Relaxed structures from a DFT study of the reaction GeH4(g) → GeH3* + H* (dissociative adsorption) at the two atoms of one dimer (bare Si and bare Si) on clean Si0.5Ge0.5(001)-2×1, strained to the lattice of Si (−2.0%)

They can include metastable forms and reference structures, such as a clean host or a free molecule. Learned potentials proposed many of the starting structures, and made any amorphous part.

A slab (Ge56H36Si57), relaxed in r2SCAN+rVV10 with the first 64 atoms held:
149
Lattice="15.3748 0 0 0 15.3748 0 0 0 25" pbc="T T F"
H 1.922 0.803 6.033
H 5.766 0.766 6
H 9.609 0.803 6.033
H 13.453 0.766 6
H 1.922 3.04 6.033
H 9.609 3.04 6.033
H 5.766 3.078 6
H 13.453 3.078 6
H 1.922 4.647 6.033
H 5.766 4.647 6.033
H 9.609 4.61 6
H 13.453 4.61 6
H 1.922 6.884 6.033
H 5.766 6.884 6.033
H 9.609 6.921 6
H 13.453 6.921 6
H 1.922 8.453 6
H 5.766 8.453 6
H 9.609 8.453 6
H 13.453 8.491 6.033
H 13.453 10.728 6.033
H 1.922 10.765 6
H 5.766 10.765 6
H 9.609 10.765 6
H 1.922 12.335 6.033
H 5.766 12.335 6.033
H 9.609 12.297 6
H 13.453 12.335 6.033
H 1.922 14.571 6.033
H 5.766 14.571 6.033
H 9.609 14.609 6
H 13.453 14.571 6.033
Si 1.922 1.922 7.018
Ge 5.766 1.922 7.018
Si 9.609 1.922 7.018
Ge 13.453 1.922 7.018
Si 1.922 5.766 7.018
Si 5.766 5.766 7.018
Ge 9.609 5.766 7.018
Ge 13.453 5.766 7.018
Ge 1.922 9.609 7.018
Ge 5.766 9.609 7.018
Ge 9.609 9.609 7.018
Si 13.453 9.609 7.018
Si 1.922 13.453 7.018
Si 5.766 13.453 7.018
Ge 9.609 13.453 7.018
Si 13.453 13.453 7.018
Si 0 1.922 8.424
Ge 3.844 1.922 8.424
Si 7.687 1.922 8.424
Ge 11.531 1.922 8.424
Ge 0 5.766 8.424
Si 3.844 5.766 8.424
Ge 7.687 5.766 8.424
Ge 11.531 5.766 8.424
Ge 0 9.609 8.424
Si 3.844 9.609 8.424
Si 7.687 9.609 8.424
Si 11.531 9.609 8.424
Ge 0 13.453 8.424
Ge 3.844 13.453 8.424
Si 7.687 13.453 8.424
Si 11.531 13.453 8.424
Si 7.667 0 9.791
Si 15.318 0.028 9.814
Ge 7.678 3.819 9.836
Si 11.612 3.845 9.822
Ge 15.336 3.815 9.844
Si 3.899 3.869 9.79
Ge 3.827 7.687 9.82
Ge 11.528 7.721 9.844
Si 15.341 7.685 9.823
Ge 3.884 11.501 9.838
Si 7.697 11.528 9.77
Si 11.561 11.532 9.777
Si 15.368 11.533 9.815
Ge 7.653 7.713 9.852
Ge 11.547 15.341 9.856
Ge 3.832 15.373 9.872
Si 1.849 0.027 11.147
Ge 1.983 3.813 11.146
Si 1.866 7.714 11.14
Si 1.91 11.51 11.119
Si 9.622 11.538 11.077
Si 9.563 15.357 11.149
Ge 9.68 3.813 11.154
Si 9.589 7.739 11.187
Si 13.463 0.001 11.295
Ge 5.751 3.844 11.322
Si 13.447 3.824 11.305
Ge 13.465 7.711 11.312
Ge 5.843 11.515 11.304
Ge 13.469 11.544 11.272
Ge 5.785 15.366 11.318
Ge 5.725 7.694 11.353
Si 1.921 1.894 12.525
Si 9.602 1.876 12.504
Ge 1.911 5.787 12.539
Ge 9.623 5.797 12.537
Si 1.903 9.625 12.466
Si 9.604 9.671 12.477
Ge 1.906 13.446 12.495
Si 9.591 13.422 12.452
Si 13.428 1.913 12.677
Si 13.484 9.633 12.735
Si 13.491 13.479 12.705
Ge 5.718 1.918 12.816
Ge 13.471 5.745 12.771
Ge 5.754 5.76 12.835
Ge 5.766 9.616 12.841
Ge 5.79 13.433 12.813
Ge 0.027 1.858 14.026
Ge 11.464 2.061 14.048
Si 0.095 9.544 13.996
Si 3.67 9.694 14.035
Ge 11.464 9.707 14.026
Ge 11.466 13.302 13.984
Ge 7.807 1.785 14.084
Si 3.683 1.99 14.087
Si 0.074 5.924 14.113
Si 7.839 9.534 14.075
Si 3.743 13.268 14.083
Si 7.843 13.535 14.062
Si 0.042 13.571 14.068
Ge 3.749 5.631 14.231
Ge 11.48 5.63 14.189
Ge 7.802 5.911 14.161
Si 0.911 3.894 14.827
Si 2.782 7.693 14.82
Si 10.548 7.688 14.826
Si 8.731 11.536 14.82
Si 0.938 11.564 14.774
Ge 2.852 15.301 14.885
Ge 10.552 15.354 14.852
Ge 8.702 3.834 15.075
Si 0.553 7.768 15.525
Si 8.345 7.782 15.6
Si 8.269 15.31 15.591
Ge 0.468 -0.001 15.686
Ge 3.151 3.737 15.741
Si 11.072 3.793 15.709
Ge 3.205 11.476 15.662
Ge 11.011 11.525 15.698
H 5.937 2.52 16.898
H 8.076 3.763 16.925
H 5.97 5.045 17.097
Ge 6.605 3.734 17.512
H 6.788 3.612 19.015

A slab (Ge56H36Si57), relaxed in r2SCAN+rVV10 with the first 64 atoms held:
149
Lattice="15.3748 0 0 0 15.3748 0 0 0 25" pbc="T T F"
H 1.922 0.803 6.033
H 5.766 0.766 6
H 9.609 0.803 6.033
H 13.453 0.766 6
H 1.922 3.04 6.033
H 9.609 3.04 6.033
H 5.766 3.078 6
H 13.453 3.078 6
H 1.922 4.647 6.033
H 5.766 4.647 6.033
H 9.609 4.61 6
H 13.453 4.61 6
H 1.922 6.884 6.033
H 5.766 6.884 6.033
H 9.609 6.921 6
H 13.453 6.921 6
H 1.922 8.453 6
H 5.766 8.453 6
H 9.609 8.453 6
H 13.453 8.491 6.033
H 13.453 10.728 6.033
H 1.922 10.765 6
H 5.766 10.765 6
H 9.609 10.765 6
H 1.922 12.335 6.033
H 5.766 12.335 6.033
H 9.609 12.297 6
H 13.453 12.335 6.033
H 1.922 14.571 6.033
H 5.766 14.571 6.033
H 9.609 14.609 6
H 13.453 14.571 6.033
Si 1.922 1.922 7.018
Ge 5.766 1.922 7.018
Si 9.609 1.922 7.018
Ge 13.453 1.922 7.018
Si 1.922 5.766 7.018
Si 5.766 5.766 7.018
Ge 9.609 5.766 7.018
Ge 13.453 5.766 7.018
Ge 1.922 9.609 7.018
Ge 5.766 9.609 7.018
Ge 9.609 9.609 7.018
Si 13.453 9.609 7.018
Si 1.922 13.453 7.018
Si 5.766 13.453 7.018
Ge 9.609 13.453 7.018
Si 13.453 13.453 7.018
Si 0 1.922 8.424
Ge 3.844 1.922 8.424
Si 7.687 1.922 8.424
Ge 11.531 1.922 8.424
Ge 0 5.766 8.424
Si 3.844 5.766 8.424
Ge 7.687 5.766 8.424
Ge 11.531 5.766 8.424
Ge 0 9.609 8.424
Si 3.844 9.609 8.424
Si 7.687 9.609 8.424
Si 11.531 9.609 8.424
Ge 0 13.453 8.424
Ge 3.844 13.453 8.424
Si 7.687 13.453 8.424
Si 11.531 13.453 8.424
Si 7.668 -0.001 9.791
Si 15.318 0.028 9.814
Ge 7.681 3.819 9.838
Si 11.609 3.845 9.827
Ge 15.334 3.815 9.845
Si 3.9 3.869 9.79
Ge 3.828 7.688 9.821
Ge 11.529 7.715 9.842
Si 15.342 7.684 9.824
Ge 3.884 11.502 9.838
Si 7.695 11.529 9.767
Si 11.563 11.533 9.772
Si 15.367 11.532 9.815
Ge 7.654 7.714 9.852
Ge 11.548 15.347 9.854
Ge 3.834 15.372 9.873
Si 1.849 0.025 11.148
Ge 1.983 3.812 11.144
Si 1.867 7.714 11.142
Si 1.908 11.508 11.117
Si 9.624 11.538 11.065
Si 9.566 15.358 11.148
Ge 9.678 3.811 11.168
Si 9.592 7.735 11.183
Si 13.462 0.007 11.295
Ge 5.755 3.845 11.324
Si 13.445 3.825 11.311
Ge 13.464 7.705 11.312
Ge 5.841 11.517 11.303
Ge 13.468 11.544 11.269
Ge 5.788 15.361 11.319
Ge 5.727 7.703 11.353
Si 9.589 13.423 12.435
Si 1.923 1.893 12.523
Si 9.599 1.871 12.517
Ge 1.913 5.786 12.537
Si 1.899 9.627 12.469
Si 9.602 9.669 12.454
Ge 1.899 13.441 12.495
Ge 9.626 5.797 12.553
Si 13.434 1.917 12.688
Si 13.471 9.628 12.726
Si 13.476 13.483 12.698
Ge 5.72 1.914 12.811
Ge 13.479 5.741 12.784
Ge 5.757 5.768 12.831
Ge 5.772 9.624 12.847
Ge 5.795 13.43 12.819
Ge 0.038 1.871 14.035
Si 0.08 9.536 13.987
Si 7.872 9.558 14.038
Si 3.669 9.697 14.036
Ge 11.45 9.716 14.011
Ge 11.454 13.285 13.974
Si 7.872 13.525 14.033
Ge 7.789 1.782 14.112
Si 3.688 1.995 14.081
Ge 11.464 2.042 14.062
Si 0.088 5.914 14.122
Si 3.738 13.275 14.08
Si 0.025 13.584 14.058
Ge 3.753 5.635 14.224
Ge 11.486 5.645 14.207
Ge 7.779 5.934 14.195
Si 0.951 3.894 14.847
Si 2.786 7.694 14.819
Si 10.54 7.7 14.827
Si 0.89 11.567 14.757
Ge 2.85 15.311 14.882
Ge 10.547 15.335 14.855
Ge 8.72 3.849 14.991
Si 8.65 11.544 14.996
Si 0.559 7.77 15.521
Si 8.338 7.825 15.595
Ge 3.147 11.485 15.64
Si 8.265 15.282 15.587
Ge 0.468 0.002 15.685
Si 11.025 3.793 15.685
Ge 11.039 11.521 15.713
Ge 3.207 3.739 15.752
H 5.922 10.246 16.515
H 5.913 12.814 16.519
H 8.051 11.542 16.632
Ge 6.48 11.53 17.083
H 6.616 11.528 18.596
